Relaxed structures: Cmcm ScSi(010) on Pm-3m ScPd3(110)

3 cells of ScSi(010) on 2 of ScPd3(110), with [100] along [001]; the film is strained by +2.1% and −0.5% in the plane and +0.0% along its normal. The learned potential PET-MAD placed the film on the substrate, for up to three pairs of terminations. DFT then relaxed up to 6 Å on each side of the interface, with the rest of the substrate held and the rest of the film rigid, and the same atoms of each slab alone.

The interface (30 Pd, 28 Sc and 18 Si atoms), relaxed in r2SCAN+rVV10:
76
Lattice="3.9657 0 0 0 11.2168 0 0 0 40.32" pbc="T T F"
Pd 0.001 0.001 6.884
Pd 0.001 5.609 6.884
Sc 0.003 2.81 6.965
Sc 0.003 8.418 6.965
Pd 1.984 1.414 8.119
Pd 1.983 4.198 8.12
Pd 1.984 7.023 8.119
Pd 1.983 9.807 8.12
Sc 3.965 0.002 9.592
Pd 0 2.808 9.578
Sc 3.965 5.611 9.592
Pd 0 8.417 9.578
Pd 1.982 1.4 10.976
Pd 1.983 4.21 10.976
Pd 1.982 7.009 10.976
Pd 1.983 9.818 10.976
Pd 0 0 12.368
Sc 0 2.804 12.368
Pd 0 5.608 12.368
Sc 0 8.413 12.368
Pd 1.983 1.402 13.77
Pd 1.983 4.206 13.77
Pd 1.983 7.011 13.77
Pd 1.983 9.815 13.77
Pd 0 2.804 15.138
Sc 0 5.618 15.126
Sc 0 11.207 15.126
Pd 0 8.412 15.17
Pd 1.983 1.39 16.549
Pd 1.983 4.217 16.549
Pd 1.983 7.005 16.612
Pd 1.983 9.818 16.612
Sc 0 2.803 17.778
Sc 0 8.412 17.829
Pd 0 0.021 18.002
Pd 0 5.585 18.002
Pd 1.983 1.469 19.295
Pd 1.983 4.136 19.295
Pd 1.983 6.954 19.427
Pd 1.983 9.868 19.427
Sc 0 0.77 20.892
Sc 0 4.832 20.893
Sc 0 8.41 21.045
Si 1.983 2.801 21.431
Si 1.983 6.583 21.743
Si 1.983 10.236 21.743
Si 1.983 0.965 23.152
Si 1.983 4.637 23.152
Si 1.983 8.41 23.274
Sc 0 2.801 23.666
Sc 0 6.509 23.77
Sc 0 10.31 23.77
Sc 1.983 0.932 25.934
Sc 1.983 4.671 25.934
Sc 1.983 8.41 25.934
Si 0 2.803 26.516
Si 0 6.542 26.516
Si 0 10.28 26.516
Si 0 0.933 28.103
Si 0 4.672 28.103
Si 0 8.411 28.103
Sc 1.983 2.801 28.685
Sc 1.983 6.541 28.685
Sc 1.983 10.279 28.685
Sc 0 0.932 30.838
Sc 0 4.67 30.838
Sc 0 8.409 30.838
Si 1.982 2.804 31.438
Si 1.982 6.543 31.438
Si 1.982 10.281 31.438
Si 1.983 0.933 33.016
Si 1.983 4.672 33.016
Si 1.983 8.411 33.016
Sc 0 2.803 33.47
Sc 0 6.542 33.47
Sc 0 10.281 33.47

The strained slab of Cmcm ScSi(010) alone (18 Sc and 18 Si atoms), relaxed in r2SCAN+rVV10:
36
Lattice="3.9657 0 0 0 11.2168 0 0 0 25.6" pbc="T T F"
Sc 0 0.928 6.617
Sc 0 4.667 6.617
Sc 0 8.406 6.617
Si 1.983 2.798 7.019
Si 1.983 6.537 7.019
Si 1.983 10.276 7.019
Si 1.983 0.928 8.664
Si 1.983 4.667 8.664
Si 1.983 8.406 8.664
Sc 0 2.798 9.231
Sc 0 6.537 9.231
Sc 0 10.276 9.231
Sc 1.983 0.927 11.426
Sc 1.983 4.666 11.426
Sc 1.983 8.405 11.426
Si 0 2.798 12.008
Si 0 6.537 12.008
Si 0 10.276 12.008
Si 0 0.928 13.595
Si 0 4.667 13.595
Si 0 8.406 13.595
Sc 1.983 2.797 14.178
Sc 1.983 6.536 14.178
Sc 1.983 10.275 14.178
Sc 0 0.927 16.331
Sc 0 4.666 16.331
Sc 0 8.405 16.331
Si 1.982 2.799 16.931
Si 1.982 6.538 16.931
Si 1.982 10.277 16.931
Si 1.983 0.928 18.508
Si 1.983 4.667 18.508
Si 1.983 8.406 18.508
Sc 0 2.799 18.963
Sc 0 6.538 18.963
Sc 0 10.277 18.963

The interface (30 Pd, 28 Sc and 18 Si atoms), relaxed in r2SCAN+rVV10:
76
Lattice="3.9657 0 0 0 11.2168 0 0 0 40.32" pbc="T T F"
Pd 1.984 1.388 6.782
Pd 1.986 4.224 6.781
Pd 1.984 6.996 6.782
Pd 1.986 9.833 6.781
Sc 0.004 0.005 8.057
Pd 0.003 2.809 8.114
Sc 0.004 5.613 8.057
Pd 0.003 8.417 8.114
Pd 1.985 1.402 9.504
Pd 1.984 4.211 9.504
Pd 1.985 7.011 9.504
Pd 1.984 9.82 9.504
Pd 0.001 0.003 10.886
Sc 0.003 2.806 10.858
Pd 0.001 5.612 10.886
Sc 0.003 8.415 10.858
Pd 1.983 1.402 12.259
Pd 1.983 4.206 12.259
Pd 1.983 7.011 12.259
Pd 1.983 9.815 12.259
Sc 0 0 13.661
Pd 0 2.804 13.661
Sc 0 5.608 13.661
Pd 0 8.413 13.661
Pd 1.983 9.818 15.047
Pd 1.983 1.434 15.078
Pd 1.983 4.208 15.107
Pd 1.983 7.01 15.072
Pd 0 0.028 16.387
Sc 0 8.412 16.385
Sc 0 2.832 16.465
Pd 0 5.61 16.461
Pd 1.983 9.823 17.839
Pd 1.983 1.418 17.93
Pd 1.983 7.064 17.922
Pd 1.983 4.22 18.032
Sc 0 11.195 18.927
Sc 0 5.716 19.041
Pd 0 8.515 19.357
Pd 0 2.738 19.481
Sc 1.983 7.911 21.032
Sc 1.983 4.095 21.062
Sc 1.983 0.571 21.196
Si 0 9.84 21.581
Si 0 2.337 21.804
Si 0 6.022 21.764
Si 0 0.44 23.311
Si 0 4.207 23.33
Si 0 7.949 23.276
Sc 1.983 9.8 23.807
Sc 1.983 2.32 23.878
Sc 1.983 6.083 23.869
Sc 0 0.464 26.049
Sc 0 4.203 26.049
Sc 0 7.942 26.049
Si 1.983 2.334 26.632
Si 1.983 6.073 26.632
Si 1.983 9.812 26.632
Si 1.983 0.465 28.219
Si 1.983 4.204 28.219
Si 1.983 7.942 28.219
Sc 0 2.333 28.801
Sc 0 6.072 28.801
Sc 0 9.811 28.801
Sc 1.983 0.463 30.954
Sc 1.983 4.202 30.954
Sc 1.983 7.941 30.954
Si 3.965 2.335 31.554
Si 3.965 6.074 31.554
Si 3.965 9.813 31.554
Si 0 0.464 33.131
Si 0 4.203 33.131
Si 0 7.942 33.131
Sc 1.983 2.335 33.586
Sc 1.983 6.074 33.586
Sc 1.983 9.813 33.586

The interface (30 Pd, 28 Sc and 18 Si atoms), relaxed in r2SCAN+rVV10:
76
Lattice="3.9657 0 0 0 11.2168 0 0 0 40.96" pbc="T T F"
Pd 1.984 4.182 6.608
Pd 1.984 9.791 6.608
Sc 0.005 5.601 7.85
Sc 0.005 11.209 7.85
Pd 0.002 2.769 7.911
Pd 0.002 8.377 7.911
Pd 1.984 1.384 9.178
Pd 1.984 6.992 9.178
Pd 1.985 4.202 9.262
Pd 1.985 9.81 9.262
Pd 0.001 0.025 10.618
Sc 0.002 2.805 10.624
Pd 0.001 5.634 10.618
Sc 0.002 8.414 10.624
Pd 1.983 1.402 12.012
Pd 1.983 4.206 12.012
Pd 1.983 7.011 12.012
Pd 1.983 9.815 12.012
Sc 0 0 13.414
Pd 0 2.804 13.414
Sc 0 5.608 13.414
Pd 0 8.413 13.414
Pd 1.983 1.401 14.836
Pd 1.984 4.204 14.811
Pd 1.984 7.026 14.805
Pd 1.983 9.82 14.85
Sc 0.001 2.801 16.148
Pd 0.002 5.613 16.166
Sc 0.001 8.416 16.154
Pd 0.001 0.004 16.251
Pd 1.986 4.188 17.599
Pd 1.987 7.019 17.613
Pd 1.984 1.434 17.693
Pd 1.984 9.83 17.714
Sc 0.004 5.638 18.765
Sc 3.963 0.058 18.863
Pd 0.005 8.311 19.024
Pd 0.005 2.861 19.081
Pd 1.994 4.504 20.305
Pd 1.989 9.487 20.418
Sc 0.024 3.213 21.753
Sc 0.033 7.133 21.762
Sc 0.03 10.656 22.053
Si 2.011 1.359 22.511
Si 2.012 5.156 22.544
Si 2.015 8.869 22.677
Si 2.012 3.252 24.067
Si 2.013 6.973 24.088
Si 2.013 10.759 24.177
Sc 0.029 1.416 24.687
Sc 0.03 5.108 24.651
Sc 0.03 8.854 24.711
Sc 2.013 3.258 26.868
Sc 2.013 6.997 26.868
Sc 2.013 10.736 26.868
Si 0.03 1.389 27.451
Si 0.03 5.128 27.451
Si 0.03 8.867 27.451
Si 0.03 3.259 29.037
Si 0.03 6.998 29.037
Si 0.03 10.737 29.037
Sc 2.013 1.389 29.62
Sc 2.013 5.127 29.62
Sc 2.013 8.866 29.62
Sc 0.03 3.257 31.773
Sc 0.03 6.996 31.773
Sc 0.03 10.735 31.773
Si 2.012 1.391 32.373
Si 2.012 5.129 32.373
Si 2.012 8.868 32.373
Si 2.013 3.259 33.95
Si 2.013 6.997 33.95
Si 2.013 10.736 33.95
Sc 0.03 1.39 34.405
Sc 0.03 5.129 34.405
Sc 0.03 8.868 34.405
